Relaxed crystal structures

Ge5Te3 (R-3m), relaxed in r2SCAN+rVV10:
{"group": "R-3m", "cell": {"a": 4.03, "c": 40.65}, "sites": [["Ge", "3a", 0, 0, 0], ["Ge", "6c", 0, 0, 0.1225], ["Ge", "6c", 0, 0, 0.3657], ["Te", "3b", 0, 0, 0.5], ["Te", "6c", 0, 0, 0.2524]]}

Ge5Te3 (R-3m), relaxed in r2SCAN+rVV10:
{"group": "R-3m", "cell": {"a": 4.162, "c": 85.942}, "sites": [["Ge", "6c", 0, 0, 0.6708], ["Te", "6c", 0, 0, 0.7012], ["Ge", "6c", 0, 0, 0.0535], ["Te", "6c", 0, 0, 0.4073], ["Ge", "6c", 0, 0, 0.7611], ["Te", "6c", 0, 0, 0.1133], ["Ge", "6c", 0, 0, 0.1437], ["Ge", "6c", 0, 0, 0.4857]]}

Ge5Te3 (R3m), relaxed in r2SCAN+rVV10:
{"group": "R3m", "cell": {"a": 4.131, "c": 83.475}, "sites": [["Ge", "3a", 0, 0, 0], ["Ge", "3a", 0, 0, 0.344], ["Ge", "3a", 0, 0, 0.3736], ["Ge", "3a", 0, 0, 0.7157], ["Te", "3a", 0, 0, 0.7484], ["Ge", "3a", 0, 0, 0.0997], ["Te", "3a", 0, 0, 0.4568], ["Ge", "3a", 0, 0, 0.8087], ["Te", "3a", 0, 0, 0.1657], ["Ge", "3a", 0, 0, 0.5176], ["Te", "3a", 0, 0, 0.8746], ["Ge", "3a", 0, 0, 0.2265], ["Te", "3a", 0, 0, 0.5836], ["Ge", "3a", 0, 0, 0.9356], ["Te", "3a", 0, 0, 0.2925], ["Ge", "3a", 0, 0, 0.6446]]}

Ge5Te3 (P21/m), relaxed in r2SCAN+rVV10:
{"group": "P2_1/m", "cell": {"a": 4.101, "b": 4.178, "c": 25.351, "beta": 94.88}, "sites": [["Ge", "2e", 0.0147, 0.75, 0.0272], ["Ge", "2e", 0.5437, 0.75, 0.0822], ["Ge", "2e", 0.5719, 0.25, 0.1358], ["Te", "2e", 0.1063, 0.25, 0.201], ["Ge", "2e", 0.1973, 0.25, 0.3308], ["Te", "2e", 0.662, 0.75, 0.3191], ["Te", "2e", 0.2237, 0.25, 0.44], ["Ge", "2e", 0.7432, 0.75, 0.4286]]}

Ge5Te3 (R-3m), relaxed in r2SCAN+rVV10:
{"group": "R-3m", "cell": {"a": 4.094, "c": 90.012}, "sites": [["Ge", "6c", 0, 0, 0.0139], ["Ge", "6c", 0, 0, 0.6894], ["Ge", "6c", 0, 0, 0.7184], ["Te", "6c", 0, 0, 0.4011], ["Ge", "6c", 0, 0, 0.0916], ["Te", "6c", 0, 0, 0.7745], ["Ge", "6c", 0, 0, 0.4664], ["Te", "6c", 0, 0, 0.149]]}

Ge5Te3 (Cmcm), relaxed in r2SCAN+rVV10:
{"group": "Cmcm", "cell": {"a": 4.068, "b": 55.726, "c": 4.013}, "sites": [["Ge", "4c", 0, 0.0127, 0.25], ["Ge", "4c", 0, 0.3281, 0.25], ["Ge", "4c", 0, 0.5378, 0.25], ["Ge", "4c", 0, 0.6467, 0.25], ["Ge", "4c", 0, 0.8033, 0.25], ["Te", "4c", 0, 0.1171, 0.25], ["Te", "4c", 0, 0.2268, 0.25], ["Te", "4c", 0, 0.4323, 0.25]]}

Ge5Te3 (P-3m1), relaxed in r2SCAN+rVV10:
{"group": "P-3m1", "cell": {"a": 4.026, "c": 30.405}, "sites": [["Ge", "2d", "1/3", "2/3", 0.0134], ["Ge", "2d", "1/3", "2/3", 0.0942], ["Ge", "2c", 0, 0, 0.1205], ["Te", "2c", 0, 0, 0.2055], ["Ge", "2d", "2/3", "1/3", 0.265], ["Te", "2d", "1/3", "2/3", 0.3158], ["Te", "2c", 0, 0, 0.4209], ["Ge", "2d", "2/3", "1/3", 0.4695]]}

Ge5Te3 (P-3m1), relaxed in r2SCAN+rVV10:
{"group": "P-3m1", "cell": {"a": 4.007, "c": 154.829}, "sites": [["Ge", "2d", "1/3", "2/3", 0.0026], ["Ge", "2d", "1/3", "2/3", 0.0184], ["Ge", "2c", 0, 0, 0.0237], ["Ge", "2c", 0, 0, 0.0395], ["Ge", "2d", "2/3", "1/3", 0.0448], ["Ge", "2d", "2/3", "1/3", 0.0606], ["Ge", "2d", "1/3", "2/3", 0.0658], ["Ge", "2d", "1/3", "2/3", 0.0817], ["Ge", "2c", 0, 0, 0.0869], ["Ge", "2c", 0, 0, 0.1028], ["Ge", "2d", "2/3", "1/3", 0.108], ["Te", "2d", "2/3", "1/3", 0.1247], ["Ge", "2d", "1/3", "2/3", 0.1364], ["Te", "2c", 0, 0, 0.1464], ["Te", "2d", "2/3", "1/3", 0.1671], ["Ge", "2d", "1/3", "2/3", 0.1766], ["Ge", "2c", 0, 0, 0.1885], ["Te", "2d", "2/3", "1/3", 0.1981], ["Te", "2d", "1/3", "2/3", 0.2197], ["Ge", "2c", 0, 0, 0.2293], ["Ge", "2d", "2/3", "1/3", 0.2411], ["Te", "2d", "1/3", "2/3", 0.2507], ["Te", "2d", "2/3", "1/3", 0.2726], ["Ge", "2d", "1/3", "2/3", 0.2822], ["Ge", "2c", 0, 0, 0.2941], ["Te", "2d", "2/3", "1/3", 0.3037], ["Te", "2c", 0, 0, 0.3256], ["Ge", "2d", "2/3", "1/3", 0.3352], ["Ge", "2d", "1/3", "2/3", 0.347], ["Te", "2c", 0, 0, 0.3566], ["Te", "2d", "1/3", "2/3", 0.3786], ["Ge", "2c", 0, 0, 0.3882], ["Ge", "2d", "2/3", "1/3", 0.4], ["Te", "2d", "1/3", "2/3", 0.4096], ["Te", "2d", "2/3", "1/3", 0.4315], ["Ge", "2d", "1/3", "2/3", 0.4411], ["Ge", "2c", 0, 0, 0.453], ["Te", "2d", "2/3", "1/3", 0.4626], ["Te", "2c", 0, 0, 0.4845], ["Ge", "2d", "2/3", "1/3", 0.4941]]}

Ge5Te3 (P21/m), relaxed in r2SCAN+rVV10:
{"group": "P2_1/m", "cell": {"a": 10.943, "b": 3.96, "c": 11.269, "beta": 108.66}, "sites": [["Ge", "2e", 0.9462, 0.25, 0.0228], ["Ge", "2e", 0.5687, 0.25, 0.0222], ["Ge", "2e", 0.7153, 0.25, 0.8939], ["Ge", "2e", 0.9452, 0.25, 0.2415], ["Ge", "2e", 0.7171, 0.25, 0.24], ["Te", "2e", 0.667, 0.75, 0.7365], ["Te", "2e", 0.0698, 0.75, 0.3747], ["Te", "2e", 0.6694, 0.75, 0.3686]]}

Ge5Te3 (C2/m), relaxed in r2SCAN+rVV10:
{"group": "C2/m", "cell": {"a": 57.803, "b": 4.055, "c": 7.982, "beta": 92.48}, "sites": [["Ge", "4i", 0.0532, 0, 0.1432], ["Ge", "4i", 0.0636, 0, 0.8517], ["Ge", "4i", 0.1657, 0, 0.2233], ["Ge", "4i", 0.1892, 0, 0.4873], ["Ge", "4i", 0.189, 0, 0.973], ["Ge", "4i", 0.2613, 0, 0.2531], ["Ge", "4i", 0.263, 0, 0.7543], ["Ge", "4i", 0.2868, 0, 0.0164], ["Ge", "4i", 0.2867, 0, 0.5064], ["Ge", "4i", 0.4423, 0, 0.5015], ["Te", "4i", 0.0281, 0, 0.6495], ["Te", "4i", 0.0877, 0, 0.3536], ["Te", "4i", 0.1592, 0, 0.7204], ["Te", "4i", 0.3631, 0, 0.7754], ["Te", "4i", 0.4086, 0, 0.2124], ["Te", "4i", 0.475, 0, 0.8]]}
